Relaxed structures from a DFT study of the asymmetric 38.8° grain boundary (-8 -11 10)/(16 -5 -2) (Σ95) in L12 Al3Sc

They can include metastable forms and reference structures, such as a clean host or a free molecule. Learned potentials proposed many of the starting structures, and made any amorphous part.

A form of the boundary (387 Al and 129 Sc atoms), relaxed in r2SCAN:
516
Lattice="15.2907 0 0.0125 -3.2766 18.4383 -0.0087 1.4607 -3.2762 32.1156" pbc="T T T"
Sc 0 0 0
Al 2.729 0.932 0.108
Al 10.385 0.942 0.114
Sc 5.452 1.881 0.212
Al 13.107 1.88 0.222
Al 0.543 2.823 0.333
Al 8.19 2.819 0.347
Al 3.273 3.761 0.448
Sc 10.925 3.765 0.455
Al 5.995 4.698 0.582
Al 13.657 4.701 0.58
Sc 1.093 5.637 0.678
Al 8.738 5.646 0.712
Al 3.816 6.57 0.821
Al 11.469 6.583 0.84
Al -1.09 7.515 0.961
Sc 6.545 7.508 0.955
Al 1.636 8.443 1.081
Al 9.278 8.453 1.105
Al 4.365 9.371 1.206
Sc 12.01 9.388 1.222
Al -0.548 10.307 1.346
Al 7.104 10.315 1.359
Sc 2.18 11.247 1.463
Al 9.828 11.256 1.515
Al 4.922 12.186 1.588
Al 12.547 12.183 1.622
Al -0.009 13.128 1.725
Sc 7.655 13.131 1.743
Al 2.721 14.063 1.824
Al 10.375 14.061 1.882
Al 5.473 15.008 1.946
Sc -2.178 14.992 1.97
Al 0.542 15.949 2.077
Al 8.203 15.947 2.098
Sc 3.278 16.877 2.177
Al 10.926 16.873 2.202
Al -1.626 17.813 2.296
Al 6.017 17.832 2.283
Al 4.366 0.32 2.408
Sc 12.014 0.325 2.42
Al 7.102 1.269 2.492
Al 14.747 1.259 2.51
Sc 2.181 2.2 2.635
Al 9.842 2.216 2.63
Al 4.908 3.144 2.737
Al 12.564 3.149 2.751
Al 0.009 4.098 2.881
Sc 7.655 4.091 2.874
Al 2.724 5.016 2.993
Al 10.383 5.026 3
Al 5.461 5.954 3.125
Sc 13.103 5.969 3.149
Al 0.538 6.897 3.259
Al 8.176 6.903 3.272
Sc 3.269 7.815 3.394
Al 10.92 7.853 3.408
Al 13.632 8.777 3.539
Al 6 8.756 3.551
Al 1.09 9.705 3.668
Sc 8.715 9.703 3.699
Al 3.832 10.608 3.739
Al 11.44 10.653 3.845
Al 6.544 11.549 3.893
Sc -1.096 11.554 3.893
Al 1.597 12.528 4.01
Sc 4.345 13.467 4.07
Al 9.256 12.504 4.175
Al 11.978 13.414 4.185
Al -0.518 14.387 4.313
Al 7.116 14.442 4.286
Al 2.161 15.336 4.379
Sc 9.847 15.331 4.432
Al 4.976 16.303 4.446
Al -2.689 16.216 4.499
Al 6.033 -0.317 4.669
Al 13.639 -0.298 4.691
Sc 0.004 17.222 4.664
Al 7.632 17.209 4.656
Al 1.115 0.642 4.796
Sc 8.739 0.696 4.774
Al 3.783 1.592 4.941
Al 11.461 1.582 4.958
Sc 14.202 2.518 5.02
Al 6.566 2.55 4.978
Al 1.642 3.455 5.178
Al 9.3 3.475 5.191
Sc 4.375 4.376 5.274
Al 12.034 4.409 5.319
Al 7.112 5.338 5.445
Al -0.545 5.353 5.463
Sc 9.85 6.26 5.523
Al 2.159 6.231 5.564
Al 4.948 7.173 5.695
Al 12.557 7.224 5.714
Sc -0.043 8.161 5.821
Al 7.638 8.129 5.879
Al 2.676 9.041 6.017
Al 10.306 9.104 6.028
Al 3.119 11.759 6.096
Sc 5.416 10.003 6.182
Al 13.09 10.07 6.153
Al 6.074 12.854 6.204
Al -1.645 12.909 6.347
Al 0.517 10.936 6.411
Al 8.142 10.924 6.447
Al 3.791 15.031 6.506
Sc 10.893 11.884 6.629
Al 8.7 13.727 6.71
Sc 1.202 13.762 6.733
Al 11.651 14.68 6.746
Al 1.655 16.624 6.936
Sc 12.043 17.505 6.858
Sc 6.563 15.604 7.023
Al 9.221 16.72 6.951
Al 4.483 17.616 6.95
Sc 5.532 1.004 7.059
Al 10.378 0.059 7.181
Al 13.085 0.996 7.212
Al 0.518 1.849 7.218
Al 8.196 1.993 7.341
Al -1.014 15.606 7.269
Al 2.813 0.035 7.443
Sc 10.962 2.887 7.501
Al 13.712 3.772 7.497
Al 3.38 2.803 7.564
Al 6.12 3.734 7.57
Al 8.774 4.742 7.745
Sc 1.091 4.626 7.812
Al 3.814 5.517 7.8
Al 11.553 5.66 7.929
Al 9.387 7.34 8.037
Al 1.611 7.441 8.043
Sc 6.547 6.542 8.113
Al 4.218 13.081 8.109
Al 14.15 6.628 8.162
Al 4.216 8.091 8.218
Sc 11.946 8.487 8.226
Al 3.554 10.527 8.436
Al -0.715 9.509 8.556
Al -0.668 12.376 8.643
Sc 6.946 12.477 8.747
Al 6.193 9.68 9.04
Al 6.227 -0.734 9.062
Al 13.763 -0.665 9.119
Sc 9.987 14.931 9.076
Al 2.508 15.028 9.136
Al 9.606 1.419 9.46
Al 1.721 1.805 9.479
Al 1.888 12.242 9.455
Al 9.6 12.151 9.515
Al 5.64 17.248 9.527
Sc -2.009 17.315 9.684
Al 12.68 4.021 9.836
Sc 8.979 9.391 9.826
Al 12.772 14.457 9.845
Al 4.997 4.194 9.868
Al 12.219 1.312 10.022
Al 1.53 9.282 9.971
Al 5.281 14.619 9.999
Sc 4.488 1.286 10.053
Al 0.509 6.361 10.242
Sc 12.312 11.589 10.199
Sc 7.822 3.594 10.284
Al 8.34 6.517 10.341
Al 8.311 16.928 10.403
Al 0.085 3.665 10.522
Sc 3.337 6.379 10.501
Al 4.689 11.767 10.495
Al 0.722 16.905 10.489
Al 4.127 9.08 10.847
Sc 0.209 14.103 10.772
Sc 11.113 6.143 10.939
Al 11.57 8.959 10.95
Al 7.915 14.095 10.864
Al 7.297 0.819 10.958
Al 14.9 0.925 10.983
Al -0.282 11.276 11.16
Al 7.368 11.279 11.25
Al 10.553 3.229 11.371
Al 2.885 3.396 11.354
Al 11.138 16.411 11.356
Sc 3.498 16.455 11.435
Al 6.709 8.438 11.491
Sc -0.959 8.492 11.462
Al 10.642 13.648 11.646
Al 2.985 13.698 11.668
Al 2.373 0.44 11.817
Al 6.133 5.719 11.756
Sc 10.021 0.395 11.924
Al 13.791 5.672 11.929
Al 10.059 10.906 12.062
Sc 2.406 10.957 12.121
Al 5.674 2.841 12.197
Al -1.448 16.038 12.151
Al 6.227 16.063 12.228
Sc 13.265 2.854 12.349
Al 1.84 8.065 12.445
Al 9.455 8.06 12.402
Al -1.978 13.245 12.479
Al 5.088 0.027 12.636
Al 12.759 0.02 12.647
Sc 5.727 13.279 12.595
Al 8.912 5.213 12.659
Sc 1.236 5.269 12.796
Al 12.783 10.47 12.884
Al 5.139 10.487 12.992
Al 1.269 15.648 13.018
Sc 8.952 15.655 13.04
Al 0.734 2.441 13.11
Al 8.366 2.441 13.075
Al 12.205 7.628 13.248
Sc 4.577 7.678 13.309
Al 8.439 12.84 13.41
Al 0.74 12.857 13.382
Al 7.828 -0.39 13.524
Sc 15.487 -0.397 13.506
Al 4.001 4.867 13.466
Al 11.626 4.838 13.593
Al 0.198 10.035 13.738
Sc 7.856 10.026 13.78
Al 4.038 15.225 13.92
Al 11.68 15.214 13.873
Sc 3.47 2.024 13.95
Al 11.11 2.014 13.986
Al -0.367 7.242 14.09
Al 7.293 7.213 14.073
Al 2.92 -0.809 14.345
Al 3.498 12.441 14.283
Sc 11.143 12.418 14.273
Al 10.588 -0.82 14.396
Sc 6.724 4.41 14.413
Al 14.368 4.423 14.468
Al 2.933 9.624 14.626
Al 10.588 9.613 14.603
Sc -0.897 14.811 14.719
Al 6.191 1.599 14.792
Al 6.778 14.814 14.767
Al 13.848 1.588 14.85
Sc 10.007 6.798 14.939
Al 2.381 6.801 14.961
Al -1.424 12.006 15.085
Al 6.24 12.007 15.143
Sc 5.648 -1.221 15.187
Al 13.306 -1.222 15.213
Al 1.83 3.992 15.296
Al 9.457 3.986 15.281
Al 5.676 9.203 15.493
Sc 13.312 9.197 15.46
Al 1.835 14.398 15.573
Al 9.5 14.392 15.597
Al 1.275 1.181 15.672
Sc 8.923 1.179 15.652
Al 5.099 6.372 15.787
Al 12.748 6.382 15.801
Sc 1.3 11.582 15.952
Al 8.96 11.573 15.989
Al -2.533 16.795 16.048
Al 5.112 16.795 16.048
Al 4.542 3.578 16.125
Sc 12.201 3.569 16.161
Al 0.753 8.77 16.313
Al 8.402 8.78 16.327
Al 12.226 13.97 16.442
Al 4.001 0.759 16.517
Al 11.666 0.754 16.541
Sc 4.578 13.973 16.462
Al 7.825 5.949 16.62
Sc 0.19 5.955 16.653
Al 4.044 11.166 16.832
Al 11.671 11.16 16.817
Al 0.195 16.374 16.9
Sc 7.853 16.373 16.926
Al 7.261 3.145 16.97
Al 14.925 3.145 17.028
Sc 3.495 8.354 17.174
Al 11.12 8.35 17.152
Al 6.723 0.337 17.346
Al -0.347 13.563 17.263
Al 7.31 13.553 17.321
Sc 14.398 0.341 17.395
Al 2.913 5.539 17.511
Al 10.568 5.527 17.488
Al -0.867 10.729 17.645
Sc 6.777 10.742 17.7
Al 2.913 15.972 17.717
Sc 2.358 2.734 17.84
Al 10.003 2.711 17.83
Al 10.581 15.961 17.768
Al 6.208 7.938 18.04
Al 13.868 7.909 18.023
Al 2.391 13.137 18.127
Al 1.821 -0.062 18.241
Al 9.463 -0.073 18.193
Sc 10.031 13.128 18.163
Sc 5.645 5.125 18.333
Al 13.304 5.116 18.375
Al 1.875 10.314 18.521
Al 9.5 10.285 18.647
Sc -1.986 15.549 18.607
Al 5.673 15.542 18.589
Al 5.062 2.311 18.703
Al 12.761 2.295 18.731
Sc 8.925 7.474 18.804
Al 1.297 7.524 18.866
Al 5.135 12.71 19.038
Al 12.767 12.71 19.004
Sc 4.549 -0.504 19.074
Al 12.232 -0.496 19.095
Al 8.362 4.665 19.121
Al 0.718 4.681 19.23
Sc 12.266 9.883 19.317
Sc 7.774 1.872 19.518
Al 4.589 9.938 19.455
Al 0.742 15.132 19.466
Al 8.413 15.125 19.477
Al 15.479 1.907 19.635
Al 4.046 7.092 19.711
Al 11.661 7.087 19.668
Sc 0.236 12.297 19.765
Al 7.275 -0.912 19.885
Al 7.828 12.311 19.916
Al 14.949 -0.887 19.962
Sc 11.096 4.195 19.992
Al 3.442 4.246 20.051
Al -0.289 9.48 20.185
Sc 3.48 14.757 20.19
Al 11.128 14.712 20.296
Al 10.516 1.453 20.445
Al 7.368 9.433 20.357
Al 2.859 1.504 20.467
Al 6.792 6.714 20.623
Sc 10.003 -1.303 20.678
Sc 14.461 6.659 20.651
Al 2.948 11.922 20.743
Al 2.364 -1.259 20.758
Al 10.617 11.755 20.76
Al 6.133 3.873 20.863
Al 13.783 3.876 20.953
Al -1.399 14.227 21.13
Al 5.586 1.057 21.249
Al 1.931 6.193 21.164
Sc 2.388 9.009 21.174
Al 6.204 14.333 21.156
Sc 13.292 1.049 21.342
Al 9.374 6.071 21.267
Al 12.779 -1.754 21.625
Al 8.812 3.385 21.618
Sc 10.164 8.772 21.613
Al 13.416 11.487 21.591
Al 5.19 -1.777 21.711
Al 5.162 8.635 21.772
Sc 5.68 11.557 21.829
Sc 1.189 3.563 21.914
Al 12.992 8.791 21.872
Al 8.22 0.532 22.114
Al 11.971 5.87 22.143
Al 1.282 13.839 22.091
Sc 9.013 13.865 22.06
Al 8.504 10.957 22.245
Al 0.73 0.694 22.268
Sc 4.523 5.76 22.288
Al 0.821 11.131 22.277
Sc 15.51 -2.163 22.429
Al 7.861 -2.096 22.586
Al 3.901 3.001 22.598
Al 11.78 13.346 22.634
Al 11.613 2.91 22.659
Al 3.895 13.733 22.654
Al 10.993 0.124 22.978
Sc 3.514 0.221 23.037
Al -0.261 15.816 22.994
Al 7.308 5.472 23.073
Al 7.275 15.886 23.051
Sc 6.555 2.675 23.366
Al 14.169 2.775 23.471
Al 14.216 5.643 23.558
Al 9.947 4.625 23.677
Sc 1.555 6.665 23.888
Al 9.286 7.061 23.895
Al 9.283 2.071 24.005
Al -0.649 8.523 23.952
Sc 6.954 8.61 24.001
Al 11.891 7.711 24.07
Al 4.115 7.812 24.076
Al 1.949 9.491 24.184
Al 9.687 9.635 24.313
Sc 12.41 10.526 24.301
Al 4.727 10.41 24.368
Al 7.381 11.418 24.543
Al 10.121 12.349 24.549
Al -0.211 11.38 24.616
Sc 2.539 12.265 24.612
Al 10.689 15.116 24.67
Al 14.515 -0.455 24.844
Al 5.305 13.159 24.772
Al 12.984 13.303 24.895
Al 0.416 14.156 24.902
Al 3.123 15.093 24.932
Sc 6.938 -0.453 25.09
Sc 7.97 14.148 25.054
Al 9.019 -2.464 25.163
Al 4.28 -1.569 25.162
Al 11.847 -1.472 25.177
Sc 1.459 -2.353 25.255
Al 1.85 0.472 25.367
Al 4.801 1.424 25.404
Sc 12.3 1.389 25.38
Sc 2.608 3.268 25.484
Al 9.711 0.121 25.608
Al 5.359 4.228 25.666
Al 12.984 4.216 25.702
Al 15.146 2.243 25.767
Al 7.427 2.297 25.909
Sc 8.085 5.149 25.932
Al 10.382 3.392 26.017
Al 0.411 5.082 25.96
Al 3.196 6.048 26.085
Al 10.825 6.111 26.097
Al 5.863 7.023 26.234
Sc 13.545 6.991 26.292
Al 0.945 7.928 26.399
Al 8.554 7.978 26.419
Al 11.343 8.921 26.55
Sc 3.651 8.891 26.591
Al 6.39 9.814 26.668
Al 14.046 9.799 26.65
Al 1.468 10.743 26.795
Sc 9.126 10.776 26.839
Al 4.201 11.677 26.923
Al 11.86 11.697 26.935
Sc -0.7 12.634 27.094
Al 6.936 12.601 27.135
Al 2.04 13.569 27.155
Al 9.718 13.559 27.172
Sc 4.762 14.455 27.339
Al 12.386 14.509 27.317
Sc 13.497 -2.07 27.449
Al -0.138 15.45 27.422
Al 7.468 15.469 27.445
Al 5.869 -2.057 27.457
Al 16.19 -1.065 27.614
Al 8.525 -1.151 27.667
Sc 3.654 -0.179 27.681
Al 11.34 -0.184 27.734
Al 6.386 0.709 27.828
Al 14.019 0.765 27.8
Al 1.523 1.737 27.928
Al 4.245 2.647 27.938
Sc 9.157 1.685 28.043
Al 11.905 2.623 28.104
Al 6.957 3.603 28.22
Sc 14.597 3.598 28.22
Al 2.061 4.499 28.269
Al 9.67 4.544 28.375
Sc 4.786 5.449 28.414
Al 12.412 5.447 28.445
Al -0.131 6.374 28.574
Al 7.501 6.395 28.562
Al 2.581 7.299 28.706
Sc 10.232 7.337 28.719
Al 5.325 8.249 28.842
Al 12.963 8.255 28.855
Sc 0.398 9.183 28.964
Al 8.041 9.198 28.988
Al 3.118 10.126 29.114
Al 10.777 10.136 29.12
Sc 5.846 11.061 29.239
Al 13.493 11.054 29.232
Al 0.938 12.003 29.362
Al 8.593 12.008 29.377
Al 3.659 12.936 29.484
Sc 11.32 12.952 29.478
Al -1.246 13.892 29.603
Al 6.399 13.882 29.622
Sc 1.487 14.826 29.693
Al 9.135 14.831 29.705
Al 7.485 -2.68 29.831
Al 15.127 -2.662 29.817
Al 2.575 -1.722 29.912
Sc 10.223 -1.726 29.937
Al 5.298 -0.796 30.015
Al 12.96 -0.797 30.037
Sc 15.679 0.16 30.144
Al 8.028 0.144 30.167
Al 3.126 1.091 30.231
Al 10.78 1.089 30.289
Sc 5.846 2.02 30.37
Al 13.51 2.024 30.389
Al 0.955 2.969 30.492
Al 8.579 2.966 30.525
Al 3.674 3.895 30.599
Sc 11.321 3.905 30.65
Al 6.397 4.837 30.755
Al 14.05 4.844 30.767
Sc 1.491 5.764 30.891
Al 9.136 5.781 30.907
Al 4.223 6.699 31.008
Al 11.865 6.709 31.032
Sc 6.956 7.644 31.159
Al 14.591 7.637 31.152
Al 2.033 8.568 31.273
Al 9.685 8.582 31.292
Al 4.763 9.506 31.401
Sc 12.408 9.514 31.435
Al -0.156 10.451 31.533
Al 7.506 10.453 31.531
Sc 2.577 11.387 31.658
Al 10.228 11.391 31.665
Al 5.311 12.333 31.766
Al 12.958 12.329 31.78
Al 0.394 13.271 31.892
Sc 8.049 13.27 31.902
Al 3.116 14.21 32
Al 10.773 14.22 32.005
Al 9.106 -3.276 32.116
